Relaxed structures from a DFT study of interstitial Zn at the 90° Shockley partial in Si (Fd-3m)

They can include metastable forms and reference structures, such as a clean host or a free molecule. Learned potentials proposed many of the starting structures, and made any amorphous part.

The defect in the dipole's cell (Si576Zn, charge +2), relaxed in r2SCAN:
577
Lattice="18.8602 -18.9094 0.0129 21.0645 18.9094 -0.0214 0 0 15.3992" pbc="T T T"
Si 19.644 -16.148 0.018
Si 21.832 -15.347 0.02
Si 15.075 -12.99 0.015
Si 21.739 -12.989 0.014
Si 17.296 -12.2 0.017
Si 23.924 -12.162 0.013
Si 10.547 -9.86 0.016
Si 17.26 -9.837 0.013
Si 23.897 -9.82 0.01
Si 19.485 -9.057 0.012
Si 19.509 -6.699 0.013
Si 26.124 -6.701 0.003
Si 8.26 -5.883 0.01
Si 15.068 -5.897 0.006
Si 21.735 -5.916 0.01
Si 28.34 -5.943 0.025
Si 21.822 -3.562 0.011
Si 28.384 -3.596 0.039
Si 15.163 -3.531 0.005
Si 3.682 -2.757 0.02
Si 17.437 -2.757 0.006
Si 24.056 -2.792 0.007
Si 17.732 -0.408 0.015
Si 1.085 0.399 0.03
Si 19.97 0.4 -0.003
Si 20.254 2.749 0.008
Si 34.029 2.716 0.014
Si 7.34 2.791 0.002
Si 13.743 2.894 0.017
Si 29.339 3.425 0.049
Si 22.502 3.548 0.008
Si 15.952 3.605 0.008
Si 36.238 3.557 0.004
Si 16.014 5.94 0.01
Si 22.612 5.906 0.005
Si 29.36 5.853 0.014
Si 31.617 6.644 -0.002
Si 18.224 6.711 0.004
Si 24.856 6.681 0.008
Si 24.891 9.048 0.004
Si 11.643 9.061 -0.008
Si 18.248 9.057 0.006
Si 13.849 9.821 0.025
Si 20.455 9.849 -0.001
Si 27.127 9.829 0.013
Si 20.424 12.204 -0.003
Si 27.104 12.206 0.001
Si 16.024 12.933 -0.008
Si 22.633 12.995 -0.005
Si 22.538 15.354 -0.007
Si 18.114 16.132 -0.009
Si 30.598 -2.872 0.141
Si 3.35 -0.398 0.081
Si 7.629 0.428 0.073
Si 13.829 12.154 0.057
Si 13.347 0.613 0.264
Si 31.166 -0.638 0.655
Si 11.134 0.616 1.256
Si 33.391 -0.589 1.675
Si 11.718 -3.423 1.807
Si 10.578 2.867 1.761
Si 16.331 -16.14 1.943
Si 18.532 -15.34 1.944
Si 18.426 -12.984 1.939
Si 25.024 -12.958 1.924
Si 13.903 -12.25 1.939
Si 20.634 -12.196 1.938
Si 13.893 -9.859 1.931
Si 20.597 -9.84 1.934
Si 27.187 -9.819 1.909
Si 16.133 -9.061 1.94
Si 29.406 -9.098 1.928
Si 9.432 -9.039 1.943
Si 22.807 -9.043 1.936
Si 29.402 -6.777 1.937
Si 16.163 -6.686 1.943
Si 22.83 -6.693 1.935
Si 9.435 -6.634 1.93
Si 18.409 -5.91 1.94
Si 25.048 -5.915 1.929
Si 11.687 -5.823 1.87
Si 25.13 -3.562 1.935
Si 4.835 -3.534 1.949
Si 18.508 -3.546 1.944
Si 33.751 -2.889 1.926
Si 20.759 -2.757 1.937
Si 14.055 -2.7 1.91
Si 21.024 -0.405 1.921
Si 27.588 -0.434 1.91
Si 23.289 0.397 1.893
Si 37.72 0.41 1.919
Si 23.609 2.744 1.921
Si 4.077 2.762 1.935
Si 16.964 2.756 1.938
Si 32.751 3.394 1.932
Si 19.189 3.548 1.935
Si 25.902 3.498 1.941
Si 6.228 3.608 1.906
Si 12.712 3.729 1.922
Si 32.726 5.808 1.922
Si 19.295 5.902 1.93
Si 25.984 5.875 1.923
Si 12.734 6.037 1.932
Si 14.949 6.737 1.936
Si 21.518 6.699 1.93
Si 8.343 6.767 1.864
Si 28.269 9.032 1.934
Si 14.954 9.065 1.946
Si 21.555 9.059 1.927
Si 17.153 9.845 1.931
Si 23.779 9.847 1.926
Si 17.121 12.187 1.93
Si 23.756 12.212 1.924
Si 19.313 12.986 1.923
Si 25.98 13.008 1.926
Si 19.216 15.337 1.917
Si 21.401 16.143 1.917
Si 21.089 18.502 1.927
Si 31.595 -6.011 2.018
Si 27.351 -2.798 1.96
Si 7.058 -2.706 1.957
Si 14.526 -0.372 2.011
Si 4.48 0.415 2.001
Si 16.744 0.402 1.964
Si 30.406 2.645 2.044
Si 28.247 6.627 1.963
Si 31.574 -3.684 2.086
Si 6.792 -0.339 2.108
Si 29.823 0.328 2.344
Si 11.232 -0.341 3.463
Si 34.273 0.351 3.695
Si 9.469 3.682 3.696
Si 26.088 -9.074 3.841
Si 12.777 -9.029 3.848
Si 12.791 -6.63 3.826
Si 10.658 -2.648 3.755
Si 24.285 -0.41 3.837
Si 36.582 -0.417 3.787
Si 1.106 0.407 3.848
Si 26.498 0.384 3.801
Si 33.997 2.713 3.835
Si 13.684 2.783 3.829
Si 36.22 3.539 3.837
Si 22.625 5.906 3.849
Si 9.45 6.007 3.766
Si 24.87 6.686 3.848
Si 24.909 9.062 3.845
Si 20.415 12.194 3.848
Si 27.148 12.252 3.845
Si 22.622 12.985 3.846
Si 22.521 15.341 3.841
Si 18.111 16.146 3.836
Si 19.65 -16.144 3.87
Si 21.836 -15.342 3.871
Si 15.068 -13.005 3.859
Si 21.735 -12.991 3.863
Si 17.292 -12.21 3.862
Si 23.927 -12.196 3.859
Si 10.548 -9.867 3.863
Si 23.888 -9.853 3.857
Si 17.262 -9.846 3.86
Si 19.488 -9.061 3.859
Si 19.517 -6.701 3.859
Si 26.089 -6.747 3.854
Si 28.303 -6.046 3.855
Si 15.052 -5.87 3.865
Si 21.741 -5.908 3.858
Si 8.322 -5.803 3.864
Si 28.325 -3.738 3.87
Si 21.84 -3.553 3.856
Si 34.818 -3.61 3.882
Si 15.122 -3.493 3.872
Si 8.31 -3.388 3.855
Si 3.658 -2.766 3.865
Si 24.067 -2.764 3.855
Si 17.415 -2.744 3.87
Si 3.337 -0.406 3.871
Si 17.715 -0.395 3.925
Si 13.429 0.426 3.903
Si 19.984 0.397 3.882
Si 20.266 2.748 3.856
Si 26.985 2.705 3.89
Si 7.295 2.893 3.857
Si 22.516 3.543 3.85
Si 15.9 3.553 3.858
Si 29.36 5.824 3.914
Si 15.992 5.905 3.86
Si 31.611 6.638 3.855
Si 18.206 6.688 3.854
Si 11.642 6.772 3.853
Si 18.238 9.037 3.851
Si 11.638 9.092 3.86
Si 13.855 9.815 3.876
Si 20.445 9.838 3.852
Si 27.15 9.858 3.853
Si 13.842 12.139 3.908
Si 16.02 12.956 3.86
Si 30.462 -2.881 4.025
Si 29.321 3.424 3.983
Si 7.702 0.603 4.124
Si 29.902 -0.642 4.559
Si 9.906 0.607 5.125
Si 27.688 -0.623 5.535
Si 10.445 2.851 5.629
Si 11.708 -3.433 5.74
Si 33.42 -0.435 5.714
Si 37.704 0.399 5.709
Si 8.357 6.747 5.716
Si 21.108 18.509 5.744
Si 16.304 -16.152 5.788
Si 18.513 -15.354 5.793
Si 18.414 -12.995 5.79
Si 25.023 -12.945 5.797
Si 13.944 -12.202 5.784
Si 20.624 -12.208 5.789
Si 20.586 -9.852 5.787
Si 13.916 -9.827 5.771
Si 27.193 -9.83 5.762
Si 22.794 -9.062 5.781
Si 29.398 -9.067 5.795
Si 9.43 -9.045 5.789
Si 16.151 -9.046 5.782
Si 16.179 -6.679 5.779
Si 22.812 -6.716 5.784
Si 29.395 -6.744 5.804
Si 9.434 -6.644 5.786
Si 31.601 -6.007 5.843
Si 18.423 -5.906 5.783
Si 25.023 -5.949 5.778
Si 11.68 -5.83 5.764
Si 4.819 -3.552 5.78
Si 25.081 -3.614 5.783
Si 18.528 -3.547 5.782
Si 27.289 -2.904 5.773
Si 20.777 -2.752 5.783
Si 33.705 -2.796 5.784
Si 7.028 -2.708 5.771
Si 14.015 -2.695 5.82
Si 21.058 -0.403 5.795
Si 4.318 0.408 5.823
Si 16.585 0.407 5.85
Si 23.295 0.407 5.781
Si 16.952 2.749 5.786
Si 4.081 2.773 5.783
Si 23.596 2.755 5.783
Si 19.186 3.539 5.779
Si 25.868 3.535 5.789
Si 32.863 3.516 5.787
Si 6.238 3.629 5.801
Si 12.658 3.584 5.756
Si 12.702 5.93 5.764
Si 19.293 5.898 5.778
Si 25.971 5.899 5.781
Si 32.787 5.887 5.775
Si 14.915 6.694 5.784
Si 21.52 6.689 5.775
Si 28.228 6.666 5.808
Si 14.937 9.034 5.797
Si 21.555 9.05 5.774
Si 28.26 9.052 5.785
Si 17.144 9.816 5.775
Si 23.78 9.835 5.772
Si 17.122 12.158 5.771
Si 23.752 12.2 5.768
Si 19.307 12.987 5.77
Si 25.973 12.992 5.769
Si 19.217 15.343 5.765
Si 21.406 16.146 5.766
Si 31.581 -3.685 5.896
Si 6.526 -0.374 5.885
Si 14.263 -0.334 5.949
Si 30.641 2.682 5.886
Si 31.241 0.377 6.17
Si 9.812 -0.373 7.31
Si 26.765 0.338 7.545
Si 10.408 -2.681 7.597
Si 24.446 -0.413 7.644
Si 34.522 0.373 7.601
Si 9.465 3.675 7.588
Si 9.441 5.998 7.643
Si 19.644 -16.149 7.718
Si 21.832 -15.347 7.719
Si 15.074 -12.992 7.714
Si 21.739 -12.99 7.714
Si 17.295 -12.2 7.716
Si 23.923 -12.162 7.713
Si 10.55 -9.86 7.715
Si 17.262 -9.835 7.713
Si 23.897 -9.821 7.709
Si 19.488 -9.052 7.712
Si 12.786 -9.049 7.697
Si 26.105 -9.041 7.687
Si 12.814 -6.664 7.675
Si 19.516 -6.692 7.713
Si 26.124 -6.701 7.702
Si 8.259 -5.882 7.709
Si 15.07 -5.895 7.706
Si 21.744 -5.903 7.71
Si 28.336 -5.935 7.724
Si 28.381 -3.59 7.732
Si 34.813 -3.637 7.681
Si 8.184 -3.509 7.699
Si 15.166 -3.529 7.706
Si 21.847 -3.545 7.711
Si 3.682 -2.758 7.719
Si 17.44 -2.756 7.707
Si 24.081 -2.754 7.704
Si 17.737 -0.407 7.716
Si 36.73 -0.412 7.663
Si 1.084 0.398 7.73
Si 19.975 0.399 7.7
Si 20.257 2.748 7.708
Si 27.025 2.697 7.668
Si 34.022 2.708 7.712
Si 7.34 2.79 7.702
Si 13.743 2.895 7.717
Si 29.331 3.439 7.739
Si 22.505 3.547 7.707
Si 15.952 3.605 7.707
Si 36.231 3.553 7.703
Si 29.364 5.835 7.717
Si 16.014 5.94 7.709
Si 22.615 5.905 7.705
Si 31.611 6.649 7.697
Si 11.645 6.74 7.684
Si 18.224 6.71 7.703
Si 24.858 6.682 7.706
Si 24.892 9.048 7.703
Si 11.642 9.063 7.692
Si 18.248 9.056 7.703
Si 13.85 9.82 7.724
Si 20.455 9.849 7.698
Si 27.127 9.829 7.712
Si 20.423 12.204 7.695
Si 27.104 12.205 7.7
Si 16.022 12.937 7.687
Si 22.632 12.994 7.694
Si 22.537 15.353 7.692
Si 18.108 16.133 7.687
Si 30.593 -2.856 7.85
Si 3.349 -0.399 7.782
Si 7.629 0.428 7.773
Si 13.83 12.151 7.753
Si 13.347 0.613 7.964
Si 31.143 -0.614 8.347
Si 11.133 0.616 8.955
Si 33.343 -0.611 9.356
Si 11.718 -3.423 9.506
Si 10.578 2.867 9.461
Si 16.33 -16.143 9.639
Si 18.53 -15.342 9.642
Si 18.425 -12.986 9.638
Si 25.024 -12.959 9.623
Si 13.901 -12.25 9.637
Si 20.632 -12.197 9.637
Si 13.894 -9.858 9.629
Si 20.597 -9.841 9.634
Si 27.186 -9.82 9.608
Si 16.134 -9.06 9.639
Si 29.403 -9.096 9.629
Si 9.431 -9.037 9.641
Si 22.805 -9.043 9.635
Si 29.398 -6.774 9.635
Si 16.166 -6.684 9.642
Si 22.832 -6.692 9.633
Si 9.435 -6.633 9.629
Si 18.413 -5.907 9.639
Si 25.047 -5.911 9.627
Si 11.687 -5.821 9.569
Si 25.137 -3.559 9.629
Si 4.834 -3.536 9.649
Si 18.515 -3.543 9.642
Si 33.752 -2.9 9.622
Si 20.767 -2.752 9.632
Si 14.055 -2.7 9.609
Si 21.045 -0.401 9.617
Si 27.612 -0.429 9.586
Si 23.318 0.393 9.568
Si 37.713 0.406 9.612
Si 23.618 2.742 9.619
Si 4.076 2.761 9.634
Si 16.964 2.756 9.637
Si 32.74 3.394 9.625
Si 19.19 3.548 9.634
Si 25.908 3.5 9.61
Si 6.228 3.608 9.605
Si 12.712 3.73 9.622
Si 32.725 5.808 9.617
Si 19.295 5.902 9.629
Si 25.987 5.875 9.62
Si 12.734 6.037 9.631
Si 14.949 6.736 9.635
Si 21.518 6.699 9.628
Si 8.342 6.766 9.563
Si 28.268 9.034 9.635
Si 14.954 9.063 9.644
Si 21.555 9.058 9.627
Si 17.154 9.843 9.628
Si 23.779 9.847 9.625
Si 17.121 12.185 9.623
Si 23.756 12.211 9.623
Si 19.312 12.987 9.621
Si 25.98 13.007 9.625
Si 19.214 15.337 9.612
Si 21.4 16.142 9.616
Si 21.084 18.5 9.627
Si 31.594 -6.023 9.715
Si 27.352 -2.785 9.658
Si 7.058 -2.706 9.656
Si 14.526 -0.372 9.71
Si 4.479 0.414 9.701
Si 16.743 0.402 9.662
Si 30.393 2.656 9.719
Si 28.248 6.635 9.653
Si 31.583 -3.7 9.77
Si 6.791 -0.34 9.808
Si 29.809 0.353 9.989
Si 11.232 -0.341 11.163
Si 34.261 0.342 11.361
Si 9.469 3.682 11.396
Si 26.089 -9.072 11.54
Si 12.777 -9.028 11.545
Si 12.791 -6.629 11.524
Si 24.072 -2.76 11.548
Si 10.658 -2.648 11.454
Si 24.297 -0.408 11.527
Si 36.576 -0.42 11.486
Si 1.103 0.406 11.546
Si 26.511 0.394 11.476
Si 33.996 2.708 11.519
Si 13.684 2.783 11.528
Si 22.518 3.543 11.543
Si 36.219 3.536 11.533
Si 22.625 5.906 11.547
Si 9.449 6.007 11.466
Si 31.611 6.641 11.548
Si 24.871 6.687 11.541
Si 24.909 9.063 11.545
Si 20.415 12.194 11.547
Si 27.147 12.253 11.546
Si 22.622 12.984 11.546
Si 22.52 15.341 11.54
Si 18.115 16.144 11.536
Si 19.649 -16.144 11.568
Si 21.836 -15.341 11.57
Si 15.068 -13.007 11.556
Si 21.735 -12.991 11.562
Si 17.291 -12.211 11.561
Si 23.927 -12.195 11.558
Si 10.549 -9.864 11.561
Si 23.889 -9.851 11.556
Si 17.262 -9.847 11.559
Si 19.488 -9.06 11.558
Si 19.518 -6.701 11.558
Si 26.089 -6.743 11.551
Si 28.303 -6.04 11.558
Si 15.053 -5.869 11.564
Si 21.743 -5.906 11.557
Si 8.322 -5.803 11.563
Si 28.326 -3.728 11.565
Si 21.844 -3.552 11.553
Si 34.827 -3.623 11.566
Si 15.123 -3.492 11.57
Si 8.31 -3.388 11.554
Si 3.657 -2.767 11.564
Si 17.416 -2.743 11.566
Si 3.335 -0.407 11.571
Si 17.716 -0.394 11.622
Si 13.429 0.426 11.602
Si 19.986 0.398 11.569
Si 20.267 2.749 11.556
Si 26.985 2.714 11.57
Si 7.295 2.892 11.557
Si 15.901 3.554 11.558
Si 29.359 5.834 11.607
Si 15.992 5.905 11.559
Si 18.206 6.688 11.553
Si 11.642 6.771 11.553
Si 18.237 9.038 11.55
Si 11.638 9.091 11.559
Si 13.857 9.81 11.577
Si 20.445 9.838 11.551
Si 27.149 9.86 11.552
Si 13.844 12.133 11.605
Si 16.024 12.946 11.558
Si 30.473 -2.897 11.707
Si 29.318 3.436 11.658
Si 7.703 0.603 11.823
Si 29.948 -0.636 12.169
Si 9.906 0.607 12.824
Si 27.71 -0.612 13.204
Si 10.445 2.851 13.329
Si 11.708 -3.433 13.439
Si 33.499 -0.466 13.411
Si 37.701 0.4 13.404
Si 8.357 6.747 13.415
Si 21.107 18.509 13.444
Si 16.305 -16.151 13.485
Si 18.514 -15.353 13.492
Si 18.415 -12.994 13.489
Si 25.023 -12.944 13.497
Si 13.947 -12.201 13.482
Si 20.625 -12.206 13.488
Si 13.916 -9.826 13.469
Si 20.588 -9.85 13.486
Si 27.194 -9.828 13.461
Si 22.797 -9.059 13.48
Si 29.401 -9.067 13.494
Si 9.43 -9.045 13.487
Si 16.151 -9.046 13.481
Si 16.177 -6.68 13.478
Si 22.815 -6.711 13.483
Si 29.398 -6.743 13.501
Si 9.434 -6.643 13.485
Si 31.607 -6.011 13.54
Si 18.422 -5.907 13.481
Si 25.029 -5.943 13.477
Si 11.681 -5.83 13.463
Si 4.819 -3.551 13.48
Si 25.087 -3.603 13.478
Si 18.524 -3.549 13.479
Si 27.303 -2.899 13.486
Si 20.773 -2.755 13.478
Si 33.725 -2.823 13.479
Si 7.028 -2.708 13.471
Si 14.016 -2.695 13.519
Si 21.046 -0.405 13.489
Si 4.319 0.409 13.522
Si 16.585 0.408 13.546
Si 23.279 0.41 13.457
Si 16.952 2.75 13.485
Si 4.08 2.773 13.483
Si 23.591 2.757 13.482
Si 19.186 3.541 13.477
Si 25.864 3.538 13.466
Si 32.887 3.522 13.482
Si 6.238 3.63 13.501
Si 12.658 3.583 13.455
Si 12.702 5.928 13.463
Si 19.293 5.899 13.477
Si 25.968 5.903 13.479
Si 32.789 5.893 13.469
Si 14.915 6.694 13.485
Si 21.52 6.69 13.473
Si 28.223 6.668 13.499
Si 14.937 9.033 13.499
Si 21.554 9.05 13.473
Si 28.259 9.056 13.486
Si 17.144 9.815 13.476
Si 23.779 9.834 13.472
Si 17.123 12.156 13.472
Si 23.752 12.2 13.468
Si 19.308 12.985 13.471
Si 25.973 12.993 13.469
Si 19.219 15.342 13.464
Si 21.407 16.147 13.466
Si 31.588 -3.687 13.585
Si 6.527 -0.374 13.584
Si 14.263 -0.334 13.648
Si 30.654 2.7 13.55
Si 31.308 0.373 13.785
Si 9.813 -0.373 15.01
Zn 29.12 0.674 15.061
Si 10.408 -2.681 15.297
Si 24.33 -0.454 15.35
Si 26.638 0.331 15.277
Si 34.54 0.387 15.303
Si 9.465 3.675 15.288
Si 9.441 5.998 15.342
Si 12.785 -9.052 15.397
Si 26.106 -9.042 15.387
Si 12.811 -6.666 15.375
Si 34.818 -3.641 15.389
Si 8.185 -3.509 15.398
Si 36.745 -0.414 15.369
Si 26.985 2.705 15.372
Si 11.646 6.738 15.383
